Relaxed crystal structures

YZr4N4 (C2/m), relaxed in r2SCAN+rVV10:
{"group": "C2/m", "cell": {"a": 10.956, "b": 3.285, "c": 8.048, "beta": 120.29}, "sites": [["Y", "2a", 0, 0, 0], ["Zr", "4i", 0.2037, 0, 0.8021], ["Zr", "4i", 0.3947, 0, 0.6081], ["N", "4i", 0.2067, 0, 0.3071], ["N", "4i", 0.3946, 0, 0.1036]]}

YZr4N4 (Cm), relaxed in r2SCAN+rVV10:
{"group": "Cm", "cell": {"a": 10.315, "b": 4.658, "c": 7.269, "beta": 134.26}, "sites": [["Y", "2a", 0, 0, 0], ["Zr", "2a", 0.2076, 0, 0.6183], ["Zr", "2a", 0.3925, 0, 0.196], ["Zr", "2a", 0.5825, 0, 0.775], ["Zr", "2a", 0.7881, 0, 0.4009], ["N", "2a", 0.0915, 0, 0.7895], ["N", "2a", 0.3006, 0, 0.4063], ["N", "2a", 0.4915, 0, 0.994], ["N", "2a", 0.6893, 0, 0.5912]]}

YZr4N4 (Cm), relaxed in r2SCAN+rVV10:
{"group": "Cm", "cell": {"a": 10.881, "b": 3.271, "c": 8.036, "beta": 119.08}, "sites": [["Zr", "2a", 0, 0, 0], ["Zr", "2a", 0.2093, 0, 0.8126], ["Zr", "2a", 0.791, 0, 0.1887], ["Y", "2a", 0.3966, 0, 0.6017], ["Zr", "2a", 0.602, 0, 0.386], ["N", "2a", 0.1964, 0, 0.292], ["N", "2a", 0.7934, 0, 0.7003], ["N", "2a", 0.3994, 0, 0.0975], ["N", "2a", 0.6022, 0, 0.9037]]}

Sc5ZrN4 (C2/m), relaxed in r2SCAN+rVV10:
{"group": "C2/m", "cell": {"a": 13.922, "b": 3.207, "c": 6.465, "beta": 103.48}, "sites": [["Sc", "2a", 0, 0, 0], ["Sc", "4i", 0.3332, 0, 0.6502], ["Sc", "4i", 0.337, 0, 0.1841], ["Zr", "2c", 0, 0, 0.5], ["N", "4i", 0.1687, 0, 0.5875], ["N", "4i", 0.4995, 0, 0.2465]]}
